Relaxed surfaces of Ca15S12As2Sb4Mg6 (C2/m)

Miller indices refer to the conventional cell with roughly a = 7.3 Å, b = 12.7 Å, c = 20.4 Å, beta = 96.9°. A slab's termination, or an adsorbate's site, needn't be the most stable one. Unless it was free, the lattice is the bulk crystal's, which may come from another functional.

A (102) slab (8 As, 60 Ca, 24 Mg, 48 S and 16 Sb atoms), relaxed in r2SCAN+rVV10 with the first 42 atoms held:
156
Lattice="12.726 0 0 0 26.5421 0 0 0 26.374" pbc="T T F"
As 0 1.655 11.319
Sb 4.243 1.675 11.291
Sb 8.483 1.675 11.291
Sb 2.12 24.436 12.882
Sb 10.606 24.436 12.882
As 6.363 24.457 12.854
Ca 0 22.153 13.119
Mg 4.34 25.965 13.118
Mg 8.386 25.965 13.118
S 2.119 20.212 13.248
S 10.607 20.212 13.248
Ca 4.302 22.22 13.198
Ca 8.424 22.22 13.198
Ca 0 18.209 13.34
Ca 4.243 18.227 13.325
Ca 8.483 18.227 13.325
S 6.363 20.21 13.254
Mg 0 26.053 13.255
S 2.123 16.232 13.408
S 6.363 16.232 13.411
S 10.603 16.232 13.408
Ca 0 14.243 13.489
Ca 4.239 14.243 13.489
Ca 8.487 14.243 13.489
Ca 0 10.277 13.637
S 2.123 12.253 13.569
S 6.363 12.253 13.566
S 10.603 12.253 13.569
Mg 0 2.432 13.722
S 2.119 8.273 13.729
S 6.363 8.275 13.724
S 10.607 8.273 13.729
Ca 4.243 10.258 13.652
Ca 8.483 10.258 13.652
Ca 4.302 6.265 13.779
Ca 8.424 6.265 13.779
Mg 4.34 2.52 13.859
Mg 8.386 2.52 13.859
Ca 0 6.332 13.859
Sb 2.12 4.049 14.095
As 6.363 4.029 14.123
Sb 10.606 4.049 14.095
S 6.363 15.944 7.722
Ca 0 17.614 7.746
S 2.094 15.686 7.77
S 10.632 15.686 7.77
Ca 4.06 17.533 7.802
Ca 8.666 17.533 7.802
S 2.128 11.793 7.927
S 6.363 11.845 7.917
S 10.598 11.793 7.927
Ca 4.227 13.708 7.949
Ca 8.499 13.708 7.949
Ca 0 13.69 7.959
S 2.123 7.822 8.084
S 6.363 7.833 8.075
S 10.603 7.822 8.084
Ca 0 9.776 8.109
Ca 4.237 9.781 8.107
Ca 8.489 9.781 8.107
Mg 0 23.999 8.08
Mg 4.366 24.374 8.128
Mg 8.36 24.374 8.128
Sb 2.069 25.8 8.114
Sb 10.657 25.8 8.114
S 2.118 3.776 8.208
S 6.363 3.78 8.211
S 10.608 3.776 8.208
Ca 4.282 1.749 8.259
Ca 8.444 1.749 8.259
Ca 0 5.819 8.252
Ca 4.245 5.797 8.261
Ca 8.481 5.797 8.261
As 6.363 25.906 8.26
Ca 0 1.811 8.38
Sb 4.26 21.912 9.47
Sb 8.466 21.912 9.47
As 0 22 9.799
Mg 2.086 23.488 10.247
Mg 10.64 23.488 10.247
Ca 2.032 19.982 10.391
Ca 10.694 19.982 10.391
Mg 6.363 23.484 10.404
S 0 17.938 10.473
S 4.235 17.961 10.466
S 8.491 17.961 10.466
Ca 6.363 19.906 10.5
Ca 2.103 15.94 10.626
Ca 10.622 15.94 10.626
Ca 6.363 15.968 10.601
S 0 13.989 10.684
S 4.25 14.012 10.667
S 8.476 14.012 10.667
Mg 6.363 0.008 10.766
Mg 2.021 0.086 10.846
Mg 10.705 0.086 10.846
S 0 10.022 10.834
S 4.246 10.026 10.835
S 8.48 10.026 10.835
Ca 2.126 11.97 10.766
Ca 6.363 11.983 10.766
Ca 10.6 11.97 10.766
Ca 2.12 7.983 10.928
Ca 6.363 8.003 10.907
Ca 10.606 7.983 10.928
Ca 2.067 3.952 11.028
Ca 10.659 3.952 11.028
S 0 6.007 10.986
S 4.242 6.013 10.982
S 8.484 6.013 10.982
Ca 6.363 4.022 11.132
As 0 0.298 15.665
Sb 4.214 0.277 15.811
Sb 8.512 0.277 15.811
Ca 6.363 24.456 15.83
Ca 2.048 24.543 15.931
Ca 10.678 24.543 15.931
Ca 6.363 20.434 16.028
Ca 2.123 20.458 15.992
Ca 10.603 20.458 15.992
S 0 22.449 15.973
S 4.255 22.427 15.963
S 8.471 22.427 15.963
S 4.244 18.448 16.129
S 8.482 18.448 16.129
S 0 18.456 16.136
Ca 2.121 16.464 16.16
Ca 6.363 16.456 16.157
Ca 10.605 16.464 16.16
Mg 1.969 1.857 16.26
Mg 10.757 1.857 16.26
Ca 6.363 12.536 16.303
Ca 2.127 12.55 16.306
Ca 10.599 12.55 16.306
S 0 14.53 16.293
S 4.243 14.522 16.295
S 8.483 14.522 16.295
S 0 10.689 16.435
S 4.245 10.655 16.431
S 8.481 10.655 16.431
Ca 2.095 8.756 16.525
Ca 10.631 8.756 16.525
Mg 6.363 1.765 16.64
Mg 6.363 4.939 16.648
Ca 6.363 8.723 16.559
Mg 1.957 5.11 16.665
Mg 10.769 5.11 16.665
As 0 6.813 16.93
Sb 4.198 6.65 17.222
Sb 8.528 6.65 17.222
As 6.363 3.14 18.75
Sb 1.566 3.034 18.841
Sb 11.16 3.034 18.841
Mg 4.187 4.412 18.831
Mg 8.539 4.412 18.831
Mg 0 5.345 18.951

A (102) slab (8 As, 60 Ca, 24 Mg, 48 S and 16 Sb atoms), relaxed in r2SCAN+rVV10 with the first 78 atoms held:
156
Lattice="12.726 0 0 0 26.5421 0 0 0 24.7013" pbc="T T F"
Sb 2.12 19.689 10.342
As 6.363 19.709 10.314
Sb 10.606 19.689 10.342
Ca 0 17.406 10.578
Mg 4.34 21.218 10.578
Mg 8.386 21.218 10.578
S 2.119 15.464 10.708
S 6.363 15.463 10.714
S 10.607 15.464 10.708
Ca 4.302 17.473 10.658
Ca 8.424 17.473 10.658
Mg 0 21.306 10.715
Ca 0 13.461 10.8
Ca 4.243 13.48 10.785
Ca 8.483 13.48 10.785
Ca 0 9.495 10.948
Ca 4.239 9.495 10.948
Ca 8.487 9.495 10.948
S 2.123 11.484 10.868
S 6.363 11.485 10.871
S 10.603 11.484 10.868
S 2.123 7.506 11.029
S 6.363 7.505 11.026
S 10.603 7.506 11.029
Ca 0 5.529 11.097
Ca 4.243 5.511 11.112
Ca 8.483 5.511 11.112
Ca 4.302 1.518 11.239
Ca 8.424 1.518 11.239
S 2.119 3.526 11.189
S 6.363 3.528 11.183
S 10.607 3.526 11.189
Mg 0 24.226 11.182
Ca 0 1.584 11.319
Mg 4.34 24.315 11.319
Mg 8.386 24.315 11.319
Sb 2.12 25.843 11.555
As 6.363 25.823 11.583
Sb 10.606 25.843 11.555
As 0 22.083 13.119
Sb 4.243 22.063 13.146
Sb 8.483 22.063 13.146
Ca 6.363 19.78 13.383
Mg 2.023 23.592 13.382
Mg 10.703 23.592 13.382
S 0 17.836 13.518
S 4.244 17.838 13.512
S 8.482 17.838 13.512
Ca 2.061 19.846 13.462
Ca 10.665 19.846 13.462
Mg 6.363 23.68 13.52
Ca 6.363 15.835 13.604
Ca 2.12 15.853 13.589
Ca 10.606 15.853 13.589
S 0 13.859 13.675
S 4.24 13.858 13.672
S 8.486 13.858 13.672
S 0 9.879 13.83
S 4.24 9.88 13.833
S 8.486 9.88 13.833
Ca 2.124 11.869 13.753
Ca 6.363 11.869 13.753
Ca 10.602 11.869 13.753
Ca 2.12 7.884 13.916
Ca 6.363 7.903 13.901
Ca 10.606 7.884 13.916
Mg 6.363 0.058 13.986
Ca 2.061 3.891 14.044
Ca 10.665 3.891 14.044
S 0 5.901 13.988
S 4.244 5.9 13.994
S 8.482 5.9 13.994
Mg 2.023 0.146 14.123
Mg 10.703 0.146 14.123
Ca 6.363 3.958 14.123
As 0 1.655 14.387
Sb 4.243 1.675 14.36
Sb 8.483 1.675 14.36
Sb 4.219 17.196 7.116
Sb 8.507 17.196 7.116
As 0 17 7.563
Ca 6.363 15.039 7.842
Mg 1.989 18.414 7.818
Mg 10.737 18.414 7.818
Ca 2.088 15.04 7.889
Ca 10.638 15.04 7.889
S 0 13.095 7.997
S 4.244 13.13 7.998
S 8.482 13.13 7.998
Mg 6.363 18.478 7.954
S 0 9.232 8.131
S 4.243 9.241 8.13
S 8.483 9.241 8.13
Ca 2.125 11.227 8.137
Ca 6.363 11.234 8.141
Ca 10.601 11.227 8.137
S 0 5.274 8.285
S 4.238 5.281 8.286
S 8.488 5.281 8.286
Ca 2.122 7.323 8.294
Ca 6.363 7.328 8.296
Ca 10.604 7.323 8.294
Ca 2.121 3.354 8.449
Ca 6.363 3.376 8.437
Ca 10.605 3.354 8.449
Mg 6.363 21.695 8.377
S 0 1.257 8.454
S 4.235 1.265 8.452
S 8.491 1.265 8.452
Sb 4.279 23.43 8.527
Sb 8.447 23.43 8.527
Ca 2.084 25.848 8.505
Ca 10.642 25.848 8.505
Mg 2.042 21.934 8.561
Mg 10.684 21.934 8.561
Ca 6.363 25.915 8.62
As 0 23.409 8.703
As 6.363 24.497 15.999
Ca 0 21.991 16.081
Mg 4.321 25.972 16.14
Mg 8.405 25.972 16.14
S 2.128 20.099 16.25
S 6.363 20.107 16.247
S 10.598 20.099 16.25
Ca 4.279 22.058 16.197
Ca 8.447 22.058 16.197
Sb 2.084 24.476 16.174
Sb 10.642 24.476 16.174
Ca 0 17.988 16.264
Ca 4.242 18.01 16.252
Ca 8.484 18.01 16.252
Mg 0 26.211 16.324
Ca 0 14.036 16.406
Ca 4.241 14.041 16.407
Ca 8.485 14.041 16.407
S 2.125 16.083 16.415
S 6.363 16.09 16.416
S 10.601 16.083 16.415
Ca 0 10.13 16.56
Ca 4.238 10.137 16.564
Ca 8.488 10.137 16.564
S 2.12 12.123 16.572
S 6.363 12.132 16.57
S 10.606 12.123 16.572
Mg 0 2.886 16.747
S 2.119 8.234 16.704
S 10.607 8.234 16.704
S 6.363 8.269 16.704
Ca 4.275 6.324 16.812
Ca 8.451 6.324 16.812
Mg 4.374 2.95 16.883
Mg 8.352 2.95 16.883
Ca 0 6.325 16.859
As 6.363 4.364 17.138
Sb 2.144 4.168 17.586
Sb 10.582 4.168 17.586

A (13-5) slab (8 As, 60 Ca, 24 Mg, 48 S and 16 Sb atoms), relaxed in r2SCAN+rVV10 with the first 78 atoms held:
156
Lattice="12.727 0 0 -4.2414 26.5384 0 0 0 24.68" pbc="T T F"
As 2.113 10.222 10.314
Sb 6.362 10.193 10.332
Sb 10.606 10.195 10.334
Ca 8.483 7.911 10.57
Ca 0.058 7.978 10.649
Ca 4.181 7.979 10.649
Mg 0.09 11.709 10.586
Mg 4.143 11.723 10.569
S 2.121 5.971 10.7
S 6.365 5.965 10.701
S 10.604 5.969 10.698
Mg 8.483 11.832 10.699
Ca -0.001 3.984 10.774
Ca 4.243 3.985 10.775
Ca 8.484 3.966 10.79
Ca 0 0 10.938
Ca 4.244 0.002 10.94
Ca 8.483 -0.002 10.936
S 2.121 1.991 10.86
S 6.362 1.989 10.857
S 10.607 1.988 10.859
S 2.124 24.55 11.018
S 6.364 24.547 11.016
S -2.122 24.55 11.017
Ca 0.002 22.572 11.085
Ca 4.243 22.554 11.101
Ca 8.486 22.555 11.102
Mg 0.002 14.706 11.177
Ca 4.305 18.56 11.227
Ca 8.427 18.56 11.226
S -2.118 20.569 11.178
S 2.121 20.573 11.174
S 6.365 20.567 11.176
Mg 4.342 14.815 11.306
Mg 8.396 14.829 11.289
Ca 0.002 18.627 11.305
Sb -2.12 16.344 11.542
Sb 2.124 16.345 11.544
As 6.372 16.316 11.561
Sb -0.002 12.566 13.136
Sb 4.242 12.568 13.138
As 8.477 12.595 13.119
Ca 2.119 10.285 13.375
Mg -2.22 14.096 13.374
Mg 6.453 14.082 13.391
S 0.001 8.338 13.506
S 4.24 8.343 13.502
S 8.484 8.344 13.505
Ca 6.421 10.351 13.454
Ca 10.544 10.352 13.453
Mg 2.12 14.205 13.503
Ca 2.12 6.339 13.595
Ca 6.363 6.357 13.578
Ca 10.606 6.358 13.58
Ca 2.119 2.372 13.74
Ca 6.363 2.373 13.742
Ca 10.607 2.375 13.744
S -0.002 4.362 13.662
S 4.243 4.361 13.663
S 8.485 4.364 13.665
S 0.002 0.384 13.823
S 4.242 0.382 13.82
S 8.483 0.385 13.821
Ca -2.121 24.927 13.905
Ca 2.122 24.928 13.906
Ca 6.365 24.945 13.89
Mg 6.365 17.079 13.981
Ca -2.059 20.933 14.031
Ca 2.063 20.933 14.031
S 0.001 22.94 13.98
S 4.245 22.942 13.982
S 8.484 22.946 13.979
Mg -2.022 17.189 14.111
Mg 2.032 17.203 14.094
Ca 6.365 21 14.11
Sb 4.243 18.717 14.346
Sb 8.487 18.718 14.348
As 0.008 18.69 14.366
Sb -0.018 7.731 7.124
Sb 4.261 7.707 7.119
As 8.488 7.489 7.552
Ca 2.118 5.557 7.834
Mg 6.504 8.899 7.81
Mg 10.457 8.925 7.808
Ca 6.393 5.539 7.881
Ca 10.581 5.548 7.879
Mg 2.131 9.031 7.942
S 0.004 3.64 7.986
S 4.238 3.637 7.987
S 8.487 3.601 7.988
Ca 2.122 1.742 8.13
Ca 6.36 1.734 8.127
Ca 10.609 1.735 8.128
S 0 26.285 8.12
S 4.243 26.279 8.119
S 8.487 26.287 8.119
S 0 22.322 8.272
S 4.24 22.325 8.275
S 8.488 22.326 8.276
Ca -2.121 24.371 8.283
Ca 2.124 24.369 8.284
Ca 6.364 24.371 8.285
Mg 6.351 12.296 8.431
S -0.002 18.305 8.444
S 4.243 18.311 8.438
S 8.487 18.311 8.436
Ca -2.124 20.403 8.438
Ca 2.125 20.402 8.437
Ca 6.365 20.419 8.426
Mg 2.033 12.347 8.468
Mg 10.71 12.425 8.539
Sb 4.214 13.938 8.514
Sb 8.487 13.956 8.525
Ca -2.079 16.362 8.491
Ca 2.076 16.353 8.499
Ca 6.359 16.411 8.595
As 0.034 13.877 8.681
As 2.088 15.034 15.999
Ca 8.49 12.5 16.085
Mg 4.139 16.486 16.141
Ca -0.003 8.51 16.243
Ca 4.245 8.509 16.242
S 2.124 10.607 16.236
S 6.361 10.6 16.244
S 10.606 10.601 16.242
Ca 4.2 12.549 16.189
Ca 0.046 12.559 16.181
Sb -2.093 14.974 16.166
Sb 6.362 14.956 16.155
Mg 0.089 16.565 16.212
Mg 8.497 16.615 16.249
Ca 8.484 8.493 16.254
Ca -0.002 4.543 16.396
Ca 4.243 4.54 16.397
Ca 8.485 4.54 16.395
S 2.122 6.589 16.408
S 6.361 6.585 16.404
S 10.609 6.587 16.405
Ca 0.003 0.64 16.553
Ca 4.241 0.631 16.55
Ca 8.481 0.638 16.552
S 2.122 2.626 16.56
S 6.362 2.624 16.561
S 10.606 2.632 16.561
Mg -0.009 19.88 16.738
S -2.116 25.274 16.693
S 2.118 25.271 16.694
S 6.362 25.31 16.692
Ca 0.004 23.355 16.846
Ca 4.267 23.364 16.801
Ca 8.456 23.372 16.799
Mg 4.391 19.987 16.872
Mg 8.345 20.013 16.87
As 6.361 21.423 17.128
Sb -2.14 21.205 17.561
Sb 2.14 21.181 17.556

A (001) slab (2 As, 15 Ca, 6 Mg, 12 S and 4 Sb atoms), relaxed in r2SCAN+rVV10:
39
Lattice="7.3481 0 0 3.6741 6.363 0 0 0 33.3936" pbc="T T F"
Mg 5.134 0 7.656
Mg 8.451 1.915 7.656
Mg 4.777 4.448 7.656
Sb 3.671 2.121 8.28
Sb 7.345 4.242 8.28
As 7.346 0 8.782
Ca 2.458 0 10.42
Ca 6.114 2.131 10.42
Ca 9.789 4.232 10.42
S 4.888 0 11.986
S 8.573 2.128 11.985
S 4.899 4.235 11.985
Ca 7.345 0 13.553
Ca 3.671 2.121 13.56
Ca 7.345 4.242 13.56
S 2.444 0 15.126
S 6.122 2.119 15.127
S 9.796 4.244 15.127
Ca 4.896 0 16.697
Ca 8.57 2.12 16.697
Ca 4.896 4.243 16.697
S -0.001 0 18.267
S 3.67 2.119 18.266
S 7.344 4.244 18.266
Ca 2.447 0 19.841
Ca 6.121 2.121 19.834
Ca 9.795 4.242 19.834
S 4.904 0 21.408
S 8.566 2.128 21.408
S 4.892 4.235 21.408
Ca 7.334 0 22.974
Ca 3.677 2.131 22.974
Ca 7.351 4.232 22.974
As 2.446 0 24.612
Sb 6.121 2.121 25.114
Sb 9.795 4.242 25.114
Mg 4.658 0 25.737
Mg 1.341 1.915 25.738
Mg 5.015 4.448 25.738

A (010) slab (4 As, 30 Ca, 12 Mg, 24 S and 8 Sb atoms), relaxed in r2SCAN+rVV10:
78
Lattice="7.3481 0 0 2.4523 20.2585 0 0 0 25.6305" pbc="T T F"
Sb 2.644 8.209 6.874
Sb 7.157 12.05 6.874
Mg 7.415 9.226 7.249
Mg 2.385 11.033 7.249
Ca 5.181 6.225 7.716
Ca 4.62 14.033 7.716
S 7.495 4.649 7.757
S 2.306 15.61 7.757
S 4.949 1.564 7.865
S 4.851 18.695 7.865
Ca 0 0 8.04
Ca 2.554 3.122 7.983
Ca 7.247 17.136 7.983
Mg 3.706 9.138 9.282
Mg 6.095 11.12 9.282
As 6.186 8.313 9.387
As 3.615 11.946 9.387
Ca 1.282 6.436 9.456
Ca 8.518 13.823 9.456
Ca 6.198 3.187 9.731
S 3.776 4.841 9.684
S 6.024 15.417 9.684
Ca 3.603 17.072 9.731
Ca 3.674 0 9.765
S 1.268 1.598 9.848
S 8.533 18.66 9.848
Mg 7.285 9.175 11.58
Mg 2.515 11.083 11.58
Ca 5.029 6.387 11.742
Sb 2.543 8.264 11.665
Sb 7.258 11.995 11.665
Ca 4.772 13.871 11.742
S 4.929 1.642 11.836
S 7.443 4.868 11.787
S 2.357 15.39 11.787
S 4.871 18.617 11.836
Ca 0 0 11.894
Ca 2.511 3.272 11.858
Ca 7.289 16.986 11.858
Ca 3.674 0 13.736
S 1.255 1.642 13.795
Ca 6.185 3.272 13.772
S 3.769 4.868 13.844
S 6.031 15.39 13.844
Ca 3.615 16.986 13.772
S 8.545 18.617 13.795
Ca 1.354 6.387 13.889
Ca 8.446 13.871 13.889
Sb 6.217 8.264 13.966
Sb 3.584 11.995 13.966
Mg 3.611 9.175 14.051
Mg 6.189 11.083 14.051
S 4.942 1.598 15.783
S 4.859 18.66 15.783
Ca 0 0 15.866
Ca 2.524 3.187 15.9
S 7.45 4.841 15.946
S 2.35 15.417 15.946
Ca 7.277 17.072 15.9
Ca 4.956 6.436 16.175
As 2.512 8.313 16.244
As 7.289 11.946 16.244
Ca 4.844 13.823 16.175
Mg 7.38 9.138 16.349
Mg 2.42 11.12 16.349
Ca 3.674 0 17.59
Ca 6.228 3.122 17.647
Ca 3.573 17.136 17.647
S 1.275 1.564 17.765
S 8.525 18.695 17.765
S 3.821 4.649 17.873
Ca 1.507 6.225 17.914
Ca 8.294 14.033 17.914
S 5.98 15.61 17.873
Mg 3.741 9.226 18.381
Mg 6.059 11.033 18.381
Sb 6.318 8.209 18.756
Sb 3.483 12.05 18.756
